Relaxed structures from a DFT study of the ligand transfer F* + BCl3 → Cl* + BFCl2, which hands Cl to a top Al atom (originally bonded to 6 F; already with 1 Cl in place of as many F) on α-AlF3(01-12) at its sixfold site

They can include metastable forms and reference structures, such as a clean host or a free molecule. Learned potentials proposed many of the starting structures, and made any amorphous part.

A slab (Al48BCl4F143), relaxed in r2SCAN+rVV10 with the first 56 atoms held:
196
Lattice="13.872 0 0 0.5614 13.8607 0 0 0 25" pbc="T T F"
F 6.68 0.451 6
F 13.616 0.451 6.001
F 3.353 3.916 6
F 10.285 3.914 6.001
F 6.958 7.379 6.001
F 13.898 7.383 6
F 3.633 10.847 6
F 10.57 10.849 6
F 1.965 0.369 7.363
F 8.901 0.369 7.363
F 3.991 1.794 7.396
F 10.927 1.794 7.397
F 5.574 3.834 7.363
F 12.509 3.834 7.362
F 0.663 5.26 7.395
F 7.6 5.259 7.396
F 2.246 7.3 7.363
F 9.181 7.299 7.362
F 4.272 8.725 7.396
F 11.207 8.725 7.395
F 5.854 10.765 7.363
F 12.791 10.765 7.363
F 0.944 12.19 7.396
F 7.88 12.19 7.396
Al 0.153 0.141 7.579
Al 7.089 0.141 7.579
Al 3.762 3.606 7.579
Al 10.697 3.606 7.58
Al 0.434 7.072 7.579
Al 7.37 7.071 7.579
Al 4.042 10.536 7.579
Al 10.978 10.537 7.579
Al 3.605 0.18 7.966
Al 10.541 0.18 7.967
Al 0.277 3.646 7.966
Al 7.214 3.645 7.967
Al 3.886 7.111 7.966
Al 10.822 7.111 7.965
Al 0.559 10.576 7.966
Al 7.494 10.576 7.966
F 6.93 1.913 8.076
F 13.866 1.913 8.076
F 2.002 3.298 8.083
F 8.938 3.297 8.086
F 3.603 5.378 8.076
F 10.539 5.378 8.075
F 5.611 6.763 8.085
F 12.546 6.763 8.082
F 7.211 8.843 8.075
F 14.147 8.843 8.077
F 2.283 10.227 8.084
F 9.219 10.228 8.083
F 3.883 12.308 8.076
F 10.819 12.308 8.077
F 5.891 13.693 8.084
F 12.827 13.693 8.084
F 4.141 3.336 9.423
F 11.072 3.341 9.424
F 0.813 6.802 9.417
F 7.745 6.806 9.425
F 4.424 10.265 9.421
F 11.354 10.27 9.422
F 8.035 13.734 9.421
F 1.078 13.755 9.464
F 3.287 0.617 9.606
F 10.251 0.602 9.622
F 6.898 4.069 9.615
F 13.839 4.055 9.616
F 3.575 7.532 9.617
F 10.504 7.533 9.614
F 7.179 10.999 9.615
F 14.117 11.002 9.613
F 5.465 0.601 10.855
F 0.672 2.008 10.934
F 7.605 2.015 10.887
F 2.133 4.057 10.877
F 9.06 4.065 10.873
F 4.273 5.478 10.889
F 11.206 5.483 10.882
F 5.734 7.526 10.883
F 12.668 7.53 10.869
F 0.949 8.944 10.862
F 7.88 8.948 10.886
F 2.415 10.99 10.868
F 9.342 10.994 10.875
F 4.572 12.409 10.865
F 11.494 12.411 10.886
F 12.407 0.604 10.955
Al 7.215 0.276 11.137
Al 3.881 3.738 11.139
Al 10.813 3.742 11.142
Al 0.549 7.208 11.131
Al 7.487 7.207 11.142
Al 4.161 10.67 11.134
Al 11.098 10.673 11.139
Al 0.285 0.271 11.228
Al 3.752 0.278 11.314
Al 7.352 3.746 11.349
Al 0.698 10.67 11.346
Al 10.687 0.28 11.365
Al 0.411 3.743 11.351
Al 4.02 7.208 11.354
Al 10.958 7.211 11.351
Al 7.632 10.677 11.351
F 3.508 2.034 11.62
F 10.419 2.045 11.615
F 5.599 3.417 11.607
F 12.526 3.427 11.609
F 7.099 5.508 11.616
F 14.033 5.512 11.594
F 2.267 6.888 11.609
F 9.203 6.888 11.612
F 3.776 8.974 11.618
F 10.705 8.974 11.611
F 12.814 10.343 11.606
F 5.877 10.353 11.614
F 7.379 12.441 11.613
F 14.326 12.42 11.63
F 2.587 13.795 11.619
F 9.486 13.816 11.609
F 6.887 0.734 12.882
F 3.588 4.18 12.884
F 10.489 4.211 12.874
F 7.181 7.674 12.879
F 14.113 7.68 12.861
F 10.771 11.131 12.872
F 3.855 11.151 12.873
F 4.201 0.012 13.035
F 0.063 0.678 12.988
F 0.807 3.502 13.054
F 7.734 3.47 13.069
F 4.406 6.926 13.073
F 11.345 6.943 13.07
F 1.108 10.369 13.053
F 8.009 10.414 13.076
F 11.613 13.859 13.079
F 12.936 11.032 14.345
F 9.057 0.63 14.384
F 2.202 0.675 14.395
F 11.187 2.146 14.395
F 5.717 4.086 14.403
F 12.641 4.123 14.38
F 0.934 5.622 14.354
F 7.862 5.608 14.41
F 2.398 7.56 14.429
F 9.33 7.562 14.422
F 4.539 9.068 14.378
F 11.476 9.075 14.421
F 5.993 11.026 14.436
F 1.239 12.502 14.375
F 8.133 12.545 14.43
Al 7.324 0.419 14.529
Al 3.976 3.9 14.544
Al 10.909 3.885 14.523
Al 0.649 7.348 14.51
Al 7.59 7.346 14.527
Al 4.251 10.795 14.518
Al 11.201 10.812 14.518
F 4.268 2.137 14.555
Al 0.44 0.387 14.743
Al 3.908 0.364 14.797
Al 10.824 0.402 14.919
Al 0.531 3.889 14.882
Al 7.486 3.866 14.909
Al 4.161 7.335 14.915
Al 11.099 7.326 14.919
Al 0.821 10.794 14.88
Al 7.769 10.788 14.922
F 5.669 0.107 15.12
F 12.591 0.084 15.083
F 0.231 2.123 15.077
F 7.181 2.057 15.132
F 2.339 3.586 15.058
F 9.277 3.566 15.091
F 10.78 5.529 15.133
F 5.961 7.027 15.094
F 12.897 7.02 15.091
F 0.524 8.991 15.098
F 7.462 8.993 15.133
F 2.638 10.492 15.117
F 9.567 10.494 15.094
F 4.14 12.472 15.105
F 11.069 12.455 15.128
F 3.866 5.536 15.155
F 0.239 4.373 16.445
F 3.633 0.681 16.541
F 7.166 4.276 16.486
F 10.804 7.746 16.498
F 3.893 7.785 16.49
F 14.319 11.147 16.458
F 7.465 11.211 16.5
Cl 10.402 0.946 16.948
Cl 1.565 13.841 17.001
B 2.64 0.808 17.696
Cl 2.416 2.544 17.999
Cl 3.789 13.642 19.014

A slab (Al48BCl4F143), relaxed in r2SCAN+rVV10 with the first 56 atoms held:
196
Lattice="13.872 0 0 0.5614 13.8607 0 0 0 25" pbc="T T F"
F 6.68 0.451 6
F 13.616 0.451 6.001
F 3.353 3.916 6
F 10.285 3.914 6.001
F 6.958 7.379 6.001
F 13.898 7.383 6
F 3.633 10.847 6
F 10.57 10.849 6
F 1.965 0.369 7.363
F 8.901 0.369 7.363
F 3.991 1.794 7.396
F 10.927 1.794 7.397
F 5.574 3.834 7.363
F 12.509 3.834 7.362
F 0.663 5.26 7.395
F 7.6 5.259 7.396
F 2.246 7.3 7.363
F 9.181 7.299 7.362
F 4.272 8.725 7.396
F 11.207 8.725 7.395
F 5.854 10.765 7.363
F 12.791 10.765 7.363
F 0.944 12.19 7.396
F 7.88 12.19 7.396
Al 0.153 0.141 7.579
Al 7.089 0.141 7.579
Al 3.762 3.606 7.579
Al 10.697 3.606 7.58
Al 0.434 7.072 7.579
Al 7.37 7.071 7.579
Al 4.042 10.536 7.579
Al 10.978 10.537 7.579
Al 3.605 0.18 7.966
Al 10.541 0.18 7.967
Al 0.277 3.646 7.966
Al 7.214 3.645 7.967
Al 3.886 7.111 7.966
Al 10.822 7.111 7.965
Al 0.559 10.576 7.966
Al 7.494 10.576 7.966
F 6.93 1.913 8.076
F 13.866 1.913 8.076
F 2.002 3.298 8.083
F 8.938 3.297 8.086
F 3.603 5.378 8.076
F 10.539 5.378 8.075
F 5.611 6.763 8.085
F 12.546 6.763 8.082
F 7.211 8.843 8.075
F 14.147 8.843 8.077
F 2.283 10.227 8.084
F 9.219 10.228 8.083
F 3.883 12.308 8.076
F 10.819 12.308 8.077
F 5.891 13.693 8.084
F 12.827 13.693 8.084
F 4.138 3.34 9.423
F 11.075 3.345 9.423
F 0.812 6.797 9.42
F 7.751 6.808 9.424
F 4.425 10.263 9.42
F 11.355 10.269 9.426
F 8.027 13.734 9.419
F 1.072 13.751 9.463
F 3.292 0.601 9.615
F 10.245 0.61 9.614
F 6.898 4.073 9.614
F 13.841 4.05 9.621
F 3.573 7.536 9.615
F 10.51 7.539 9.614
F 7.192 10.997 9.618
F 14.109 11.008 9.606
F 5.454 0.595 10.865
F 12.403 0.599 10.942
F 7.598 2.019 10.878
F 2.126 4.058 10.879
F 9.061 4.071 10.875
F 4.273 5.481 10.881
F 11.213 5.489 10.874
F 5.74 7.531 10.875
F 12.676 7.532 10.881
F 0.951 8.938 10.855
F 7.893 8.949 10.886
F 2.413 10.979 10.876
F 9.357 11.001 10.901
F 4.568 12.402 10.871
F 11.496 12.409 10.878
F 0.664 2.005 10.952
Al 7.203 0.279 11.135
Al 3.877 3.737 11.141
Al 10.813 3.749 11.141
Al 0.555 7.201 11.134
Al 7.492 7.209 11.141
Al 4.172 10.669 11.134
Al 11.106 10.673 11.146
Al 0.278 0.266 11.228
Al 10.677 0.286 11.346
Al 7.349 3.747 11.349
Al 4.028 7.208 11.348
Al 0.695 10.664 11.313
Al 3.746 0.273 11.351
Al 0.413 3.739 11.364
Al 10.961 7.213 11.35
Al 7.641 10.678 11.357
F 3.496 2.037 11.615
F 10.418 2.053 11.606
F 5.595 3.424 11.609
F 12.527 3.432 11.618
F 7.099 5.513 11.613
F 14.038 5.51 11.612
F 2.272 6.889 11.612
F 9.208 6.888 11.615
F 3.78 8.973 11.616
F 10.71 8.975 11.615
F 5.887 10.345 11.616
F 12.824 10.334 11.602
F 7.38 12.438 11.614
F 14.323 12.405 11.633
F 2.57 13.786 11.613
F 9.48 13.816 11.587
F 6.879 0.738 12.867
F 3.572 4.211 12.875
F 10.507 4.239 12.87
F 7.184 7.68 12.877
F 14.127 7.682 12.876
F 3.858 11.138 12.87
F 10.858 11.125 12.901
F 0.037 0.644 12.992
F 1.055 10.332 13.041
F 11.6 13.859 13.046
F 0.807 3.496 13.078
F 7.732 3.472 13.066
F 4.424 6.941 13.068
F 11.353 6.948 13.072
F 8.051 10.415 13.074
F 4.706 13.845 13.065
F 9.035 0.672 14.296
F 11.188 2.163 14.329
F 2.133 0.579 14.43
F 4.261 2.138 14.374
F 5.722 4.094 14.426
F 12.658 4.119 14.428
F 0.957 5.605 14.405
F 7.867 5.615 14.388
F 2.407 7.577 14.397
F 9.338 7.57 14.437
F 4.585 9.077 14.41
F 11.496 9.086 14.404
F 6.036 11.049 14.378
F 1.169 12.437 14.403
F 8.182 12.55 14.439
Al 7.306 0.427 14.517
Al 3.98 3.872 14.524
Al 10.919 3.897 14.518
Al 0.67 7.324 14.518
Al 7.594 7.348 14.525
Al 4.306 10.812 14.508
Al 11.198 10.82 14.572
F 12.969 11.009 14.643
Al 0.388 0.354 14.752
Al 0.887 10.728 14.805
Al 3.881 0.395 14.908
Al 10.769 0.438 14.864
Al 0.552 3.852 14.916
Al 7.49 3.868 14.91
Al 4.174 7.324 14.906
Al 11.107 7.337 14.915
Al 7.783 10.801 14.915
F 12.521 0.081 15.03
F 2.657 10.45 15.039
F 5.685 0.082 15.081
F 0.225 2.086 15.11
F 7.184 2.067 15.134
F 2.36 3.55 15.105
F 9.287 3.584 15.073
F 3.856 5.529 15.121
F 10.796 5.544 15.136
F 5.969 7.024 15.108
F 12.916 7.033 15.092
F 7.462 8.999 15.117
F 9.576 10.476 15.129
F 11.008 12.49 15.077
F 0.556 8.986 15.157
F 4.151 12.433 15.154
F 3.658 0.854 16.488
F 0.279 4.311 16.49
F 7.213 4.312 16.486
F 3.852 7.763 16.476
F 10.848 7.783 16.494
F 7.459 11.202 16.494
F 0.844 11.066 16.573
Cl 10.293 1.056 16.864
Cl 1.304 13.728 17.041
B 0.518 12.038 17.68
Cl 12.608 12.095 17.793
Cl 1.424 11.563 19.123

A slab (Al48BCl4F143), relaxed in r2SCAN+rVV10 with the first 56 atoms held:
196
Lattice="13.872 0 0 0.5614 13.8607 0 0 0 25" pbc="T T F"
F 6.68 0.451 6
F 13.616 0.451 6.001
F 3.353 3.916 6
F 10.285 3.914 6.001
F 6.958 7.379 6.001
F 13.898 7.383 6
F 3.633 10.847 6
F 10.57 10.849 6
F 1.965 0.369 7.363
F 8.901 0.369 7.363
F 3.991 1.794 7.396
F 10.927 1.794 7.397
F 5.574 3.834 7.363
F 12.509 3.834 7.362
F 0.663 5.26 7.395
F 7.6 5.259 7.396
F 2.246 7.3 7.363
F 9.181 7.299 7.362
F 4.272 8.725 7.396
F 11.207 8.725 7.395
F 5.854 10.765 7.363
F 12.791 10.765 7.363
F 0.944 12.19 7.396
F 7.88 12.19 7.396
Al 0.153 0.141 7.579
Al 7.089 0.141 7.579
Al 3.762 3.606 7.579
Al 10.697 3.606 7.58
Al 0.434 7.072 7.579
Al 7.37 7.071 7.579
Al 4.042 10.536 7.579
Al 10.978 10.537 7.579
Al 3.605 0.18 7.966
Al 10.541 0.18 7.967
Al 0.277 3.646 7.966
Al 7.214 3.645 7.967
Al 3.886 7.111 7.966
Al 10.822 7.111 7.965
Al 0.559 10.576 7.966
Al 7.494 10.576 7.966
F 6.93 1.913 8.076
F 13.866 1.913 8.076
F 2.002 3.298 8.083
F 8.938 3.297 8.086
F 3.603 5.378 8.076
F 10.539 5.378 8.075
F 5.611 6.763 8.085
F 12.546 6.763 8.082
F 7.211 8.843 8.075
F 14.147 8.843 8.077
F 2.283 10.227 8.084
F 9.219 10.228 8.083
F 3.883 12.308 8.076
F 10.819 12.308 8.077
F 5.891 13.693 8.084
F 12.827 13.693 8.084
F 4.136 3.341 9.425
F 11.076 3.338 9.419
F 0.814 6.799 9.421
F 7.744 6.808 9.424
F 4.428 10.27 9.42
F 1.098 13.732 9.422
F 8.025 13.738 9.425
F 11.342 10.288 9.459
F 3.29 0.603 9.615
F 10.228 0.588 9.617
F 6.898 4.068 9.615
F 13.838 4.067 9.616
F 3.572 7.534 9.616
F 10.511 7.53 9.615
F 7.201 10.997 9.621
F 14.109 11.017 9.603
F 2.418 10.999 10.847
F 5.452 0.601 10.875
F 12.397 0.592 10.865
F 0.667 2.013 10.887
F 7.598 2.018 10.887
F 2.127 4.062 10.881
F 9.061 4.065 10.876
F 4.272 5.484 10.888
F 11.214 5.475 10.87
F 5.733 7.531 10.882
F 12.679 7.522 10.874
F 0.961 8.943 10.859
F 7.885 8.948 10.89
F 9.356 10.997 10.947
F 4.556 12.413 10.888
F 11.496 12.403 10.938
Al 0.271 0.274 11.135
Al 7.206 0.278 11.145
Al 3.879 3.744 11.142
Al 10.814 3.741 11.136
Al 0.553 7.205 11.136
Al 7.49 7.208 11.142
Al 4.166 10.674 11.136
Al 11.107 10.663 11.22
Al 0.704 10.674 11.305
Al 3.743 0.283 11.351
Al 10.679 0.278 11.352
Al 0.413 3.744 11.352
Al 7.349 3.747 11.352
Al 4.022 7.214 11.354
Al 10.962 7.201 11.351
Al 7.637 10.678 11.364
F 3.49 2.045 11.617
F 10.425 2.045 11.596
F 5.594 3.423 11.612
F 12.533 3.418 11.609
F 7.095 5.509 11.612
F 14.039 5.508 11.617
F 2.268 6.889 11.613
F 9.205 6.876 11.607
F 3.768 8.979 11.612
F 10.716 8.951 11.624
F 12.849 10.328 11.611
F 5.875 10.354 11.611
F 7.373 12.442 11.615
F 14.332 12.431 11.616
F 2.55 13.816 11.611
F 9.483 13.821 11.614
F 6.88 0.74 12.879
F 13.833 0.722 12.879
F 3.57 4.209 12.879
F 10.511 4.202 12.871
F 7.17 7.668 12.875
F 14.125 7.683 12.876
F 3.839 11.132 12.882
F 1.162 10.403 13.017
F 10.873 11.057 12.973
F 4.127 0.007 13.072
F 11.098 0.057 13.056
F 0.8 3.464 13.071
F 7.733 3.477 13.071
F 11.368 6.9 13.06
F 4.391 6.953 13.08
F 7.993 10.409 13.083
F 9.044 0.677 14.345
F 2.105 0.63 14.4
F 4.255 2.145 14.415
F 11.208 2.15 14.396
F 5.72 4.099 14.419
F 12.662 4.097 14.424
F 0.932 5.608 14.382
F 7.865 5.61 14.421
F 9.331 7.563 14.367
F 11.514 9.03 14.376
F 4.511 9.084 14.433
F 6 11.031 14.431
F 13.016 11.07 14.353
F 8.151 12.553 14.441
Al 0.365 0.438 14.531
Al 7.307 0.424 14.529
Al 3.98 3.884 14.528
Al 10.915 3.885 14.525
Al 0.642 7.338 14.528
Al 7.593 7.348 14.524
F 2.381 7.57 14.461
Al 4.267 10.819 14.53
F 1.222 12.536 14.499
Al 11.262 10.773 14.723
Al 0.851 10.771 14.767
Al 3.877 0.404 14.91
Al 10.791 0.417 14.892
Al 0.552 3.873 14.911
Al 7.487 3.865 14.918
Al 4.16 7.325 14.931
Al 11.09 7.33 14.895
Al 7.782 10.791 14.925
F 11.041 12.518 15.012
F 5.67 0.103 15.102
F 12.614 0.098 15.104
F 0.246 2.072 15.143
F 7.175 2.066 15.135
F 2.351 3.56 15.092
F 9.284 3.561 15.084
F 3.85 5.528 15.136
F 10.793 5.525 15.117
F 5.956 7.027 15.09
F 12.906 7.026 15.126
F 0.515 9.029 15.079
F 7.458 8.985 15.135
F 2.608 10.515 15.122
F 9.549 10.47 15.078
F 4.122 12.459 15.131
F 3.545 0.809 16.486
F 0.282 4.311 16.489
F 7.188 4.279 16.497
F 3.876 7.745 16.513
F 10.735 7.692 16.475
F 0.508 11.192 16.482
F 7.468 11.197 16.505
Cl 10.391 0.936 16.93
Cl 11.752 10.502 17.01
B 13.575 10.769 17.704
Cl 14.214 9.208 18.27
Cl 13.574 12.147 18.815

A slab (Al48Cl2F142), relaxed in r2SCAN+rVV10 with the first 56 atoms held:
192
Lattice="13.872 0 0 0.5614 13.8607 0 0 0 25" pbc="T T F"
F 6.68 0.451 6
F 13.616 0.451 6.001
F 3.353 3.916 6
F 10.285 3.914 6.001
F 6.958 7.379 6.001
F 13.898 7.383 6
F 3.633 10.847 6
F 10.57 10.849 6.001
F 1.965 0.369 7.363
F 8.901 0.369 7.363
F 3.991 1.794 7.396
F 10.927 1.794 7.397
F 5.574 3.834 7.363
F 12.509 3.834 7.362
F 0.663 5.26 7.395
F 7.6 5.259 7.396
F 2.246 7.3 7.363
F 9.181 7.299 7.362
F 4.272 8.725 7.396
F 11.207 8.725 7.395
F 5.854 10.765 7.363
F 12.791 10.765 7.363
F 0.944 12.19 7.396
F 7.88 12.19 7.396
Al 0.153 0.141 7.579
Al 7.089 0.141 7.579
Al 3.762 3.606 7.579
Al 10.697 3.606 7.58
Al 0.434 7.072 7.579
Al 7.37 7.071 7.579
Al 4.042 10.536 7.579
Al 10.978 10.537 7.579
Al 3.605 0.18 7.966
Al 10.541 0.18 7.967
Al 0.277 3.646 7.966
Al 7.214 3.645 7.967
Al 3.886 7.111 7.966
Al 10.822 7.111 7.965
Al 0.559 10.576 7.966
Al 7.494 10.576 7.966
F 6.93 1.913 8.076
F 13.866 1.913 8.076
F 2.002 3.298 8.083
F 8.938 3.297 8.086
F 3.603 5.378 8.076
F 10.539 5.378 8.075
F 5.611 6.763 8.085
F 12.546 6.763 8.082
F 7.211 8.843 8.075
F 14.147 8.843 8.077
F 2.283 10.227 8.084
F 9.219 10.228 8.083
F 3.883 12.308 8.076
F 10.819 12.308 8.077
F 5.891 13.693 8.084
F 12.827 13.693 8.084
F 4.139 3.34 9.424
F 11.076 3.34 9.425
F 0.812 6.804 9.423
F 7.748 6.805 9.424
F 4.421 10.269 9.424
F 11.356 10.269 9.423
F 1.094 13.734 9.424
F 8.027 13.736 9.424
F 3.295 0.602 9.616
F 10.231 0.603 9.616
F 6.903 4.067 9.617
F 13.839 4.068 9.616
F 3.576 7.533 9.616
F 10.511 7.532 9.616
F 7.183 10.997 9.616
F 14.12 10.999 9.616
F 5.458 0.596 10.881
F 12.395 0.597 10.88
F 0.671 2.015 10.882
F 7.604 2.014 10.885
F 2.131 4.062 10.882
F 9.067 4.062 10.883
F 4.277 5.48 10.885
F 11.214 5.48 10.883
F 5.739 7.527 10.882
F 12.675 7.526 10.879
F 0.949 8.944 10.881
F 7.886 8.945 10.885
F 2.412 10.992 10.878
F 9.347 10.991 10.878
F 4.559 12.41 10.883
F 11.494 12.409 10.881
Al 0.275 0.276 11.141
Al 7.21 0.275 11.143
Al 3.883 3.74 11.143
Al 10.819 3.74 11.144
Al 0.554 7.205 11.14
Al 7.491 7.205 11.142
Al 4.163 10.671 11.141
Al 11.099 10.67 11.141
Al 3.746 0.278 11.354
Al 10.682 0.277 11.352
Al 0.418 3.743 11.353
Al 7.353 3.744 11.354
Al 4.025 7.209 11.354
Al 10.962 7.208 11.353
Al 0.698 10.674 11.352
Al 7.635 10.674 11.353
F 3.496 2.041 11.616
F 10.431 2.041 11.614
F 5.599 3.42 11.612
F 12.537 3.418 11.611
F 7.103 5.507 11.615
F 14.04 5.507 11.614
F 2.272 6.885 11.612
F 9.208 6.884 11.612
F 3.775 8.973 11.615
F 10.712 8.971 11.614
F 5.881 10.349 11.612
F 12.816 10.349 11.61
F 7.384 12.436 11.615
F 14.32 12.437 11.614
F 2.554 13.814 11.611
F 9.489 13.814 11.609
F 6.903 0.736 12.88
F 13.847 0.744 12.878
F 3.577 4.204 12.88
F 10.519 4.208 12.88
F 7.186 7.669 12.88
F 14.12 7.669 12.877
F 3.858 11.135 12.878
F 10.789 11.131 12.878
F 4.133 0.003 13.073
F 0.804 3.469 13.073
F 7.741 3.471 13.072
F 4.413 6.939 13.073
F 11.352 6.938 13.072
F 1.092 10.396 13.067
F 8.026 10.403 13.072
F 11.636 13.858 13.066
F 2.121 0.618 14.427
F 9.062 0.624 14.386
F 4.265 2.137 14.41
F 11.193 2.134 14.375
F 5.728 4.088 14.421
F 12.664 4.081 14.435
F 0.935 5.604 14.408
F 7.87 5.605 14.417
F 2.398 7.558 14.425
F 9.338 7.556 14.422
F 4.542 9.072 14.419
F 11.485 9.071 14.415
F 6.01 11.022 14.415
F 12.949 11.023 14.383
F 1.211 12.531 14.379
F 8.159 12.536 14.421
Al 0.379 0.412 14.529
Al 7.316 0.411 14.53
Al 3.986 3.875 14.529
Al 10.921 3.875 14.532
Al 0.657 7.34 14.526
Al 7.594 7.342 14.53
Al 4.268 10.809 14.528
Al 11.203 10.806 14.527
Al 3.887 0.393 14.919
Al 10.815 0.401 14.913
Al 0.559 3.858 14.921
Al 7.492 3.858 14.918
Al 4.164 7.323 14.918
Al 11.102 7.324 14.918
Al 0.83 10.797 14.913
Al 7.774 10.789 14.917
F 5.687 0.09 15.098
F 12.613 0.097 15.077
F 0.256 2.056 15.138
F 7.198 2.055 15.131
F 2.359 3.553 15.098
F 9.291 3.561 15.091
F 3.861 5.522 15.13
F 10.801 5.524 15.133
F 5.965 7.024 15.099
F 12.903 7.023 15.1
F 0.53 8.995 15.119
F 7.471 8.989 15.129
F 2.63 10.49 15.088
F 9.576 10.489 15.102
F 4.144 12.451 15.137
F 11.084 12.458 15.122
F 3.603 0.821 16.497
F 0.282 4.291 16.499
F 7.193 4.272 16.497
F 3.869 7.741 16.498
F 10.817 7.752 16.496
F 7.477 11.208 16.495
Cl 10.423 0.952 16.942
Cl 14.303 11.346 16.942

A slab (Al48Cl2F142), relaxed in r2SCAN+rVV10 with the first 56 atoms held:
192
Lattice="13.872 0 0 0.5614 13.8607 0 0 0 30" pbc="T T F"
F 6.68 0.451 6
F 13.616 0.451 6.001
F 3.353 3.916 6
F 10.285 3.914 6.001
F 6.958 7.379 6.001
F 13.898 7.383 6
F 3.633 10.847 6
F 10.57 10.849 6
F 1.965 0.369 7.363
F 8.901 0.369 7.363
F 3.991 1.794 7.396
F 10.927 1.794 7.397
F 5.574 3.834 7.363
F 12.509 3.834 7.362
F 0.663 5.26 7.395
F 7.6 5.259 7.396
F 2.246 7.3 7.363
F 9.181 7.299 7.362
F 4.272 8.725 7.396
F 11.207 8.725 7.395
F 5.854 10.765 7.363
F 12.791 10.765 7.363
F 0.944 12.19 7.396
F 7.88 12.19 7.396
Al 0.153 0.141 7.579
Al 7.089 0.141 7.579
Al 3.762 3.606 7.579
Al 10.697 3.606 7.58
Al 0.434 7.072 7.579
Al 7.37 7.071 7.579
Al 4.042 10.536 7.579
Al 10.978 10.537 7.579
Al 3.605 0.18 7.966
Al 10.541 0.18 7.967
Al 0.277 3.646 7.966
Al 7.214 3.645 7.967
Al 3.886 7.111 7.966
Al 10.822 7.111 7.965
Al 0.559 10.576 7.966
Al 7.494 10.576 7.966
F 6.93 1.913 8.076
F 13.866 1.913 8.076
F 2.002 3.298 8.083
F 8.938 3.297 8.086
F 3.603 5.378 8.076
F 10.539 5.378 8.075
F 5.611 6.763 8.085
F 12.546 6.763 8.082
F 7.211 8.843 8.075
F 14.147 8.843 8.077
F 2.283 10.227 8.084
F 9.219 10.228 8.083
F 3.883 12.308 8.076
F 10.819 12.308 8.077
F 5.891 13.693 8.084
F 12.827 13.693 8.084
F 4.136 3.338 9.419
F 11.064 3.355 9.439
F 0.81 6.806 9.426
F 7.748 6.809 9.423
F 4.422 10.269 9.421
F 11.347 10.27 9.44
F 1.089 13.729 9.422
F 8.029 13.731 9.42
F 3.299 0.605 9.615
F 10.234 0.577 9.616
F 6.904 4.081 9.609
F 13.843 4.069 9.615
F 3.574 7.536 9.615
F 10.52 7.534 9.621
F 7.19 11.007 9.613
F 14.119 10.998 9.617
F 5.466 0.608 10.884
F 12.391 0.582 10.92
F 0.677 2.008 10.865
F 7.604 2.017 10.861
F 2.13 4.061 10.874
F 9.066 4.076 10.914
F 4.274 5.483 10.88
F 11.221 5.482 10.888
F 5.738 7.536 10.883
F 12.676 7.528 10.895
F 0.953 8.944 10.889
F 7.886 8.951 10.874
F 2.414 10.995 10.874
F 9.353 10.994 10.917
F 4.565 12.411 10.877
F 11.495 12.396 10.898
Al 0.284 0.274 11.136
Al 7.214 0.28 11.134
Al 3.877 3.742 11.135
Al 0.554 7.2 11.145
Al 7.491 7.211 11.141
Al 4.163 10.672 11.137
Al 10.82 3.746 11.187
Al 11.103 10.663 11.17
Al 3.755 0.28 11.348
Al 7.346 3.75 11.334
Al 7.628 10.679 11.344
Al 10.673 0.263 11.353
Al 0.417 3.737 11.353
Al 4.025 7.211 11.352
Al 10.963 7.198 11.368
Al 0.702 10.673 11.35
F 3.492 2.039 11.616
F 10.4 2.024 11.567
F 5.59 3.418 11.587
F 12.546 3.397 11.603
F 7.091 5.515 11.607
F 14.041 5.501 11.617
F 2.273 6.884 11.613
F 9.206 6.889 11.614
F 3.772 8.976 11.615
F 10.716 8.967 11.643
F 5.877 10.35 11.603
F 12.824 10.345 11.621
F 7.374 12.444 11.61
F 14.33 12.437 11.619
F 2.565 13.806 11.607
F 9.484 13.802 11.607
F 6.96 0.745 12.885
F 13.877 0.753 12.867
F 3.577 4.205 12.872
F 10.583 4.236 12.918
F 7.197 7.687 12.877
F 14.125 7.663 12.883
F 3.863 11.139 12.877
F 10.822 11.129 12.938
F 7.681 3.45 13.039
F 4.181 0 13.059
F 0.827 3.455 13.067
F 4.414 6.941 13.072
F 11.342 6.922 13.093
F 1.11 10.412 13.069
F 7.991 10.408 13.061
F 11.553 13.743 13.097
F 11.237 2.114 13.888
F 2.18 0.637 14.359
F 4.308 2.143 14.404
F 5.723 4.123 14.412
F 0.969 5.594 14.389
F 7.853 5.608 14.36
F 2.405 7.566 14.435
F 4.55 9.078 14.41
F 6.013 11.04 14.447
F 12.951 11.044 14.362
F 1.242 12.552 14.441
F 8.222 12.553 14.385
Al 0.452 0.432 14.503
Al 7.339 0.419 14.538
Al 3.993 3.881 14.519
F 12.708 4.031 14.452
Al 0.665 7.327 14.529
Al 7.596 7.34 14.527
F 9.343 7.528 14.483
F 11.543 9.01 14.469
Al 4.266 10.811 14.528
F 9.107 0.709 14.601
Al 10.964 3.758 14.622
Al 11.228 10.721 14.582
Al 10.927 0.623 14.815
Al 3.925 0.396 14.896
F 9.239 3.523 14.922
Al 0.584 3.859 14.925
Al 7.482 3.869 14.867
Al 4.17 7.326 14.917
Al 0.835 10.786 14.902
Al 7.784 10.785 14.89
F 12.659 0.16 15.014
Al 11.116 7.239 14.95
F 9.555 10.375 15.005
F 5.715 0.057 15.098
F 7.147 2.063 15.12
F 2.384 3.539 15.097
F 3.854 5.528 15.13
F 5.967 7.017 15.096
F 12.927 6.966 15.113
F 0.521 8.986 15.112
F 7.447 8.989 15.126
F 2.638 10.49 15.107
F 4.142 12.462 15.121
F 0.336 2.047 15.161
F 10.822 5.449 15.176
Cl 11.071 12.497 15.985
F 3.606 0.812 16.473
Cl 11.082 2.141 16.533
F 0.339 4.302 16.507
F 7.245 4.282 16.461
F 10.853 7.691 16.529
F 3.894 7.756 16.498
F 0.506 11.194 16.479
F 7.568 11.246 16.471
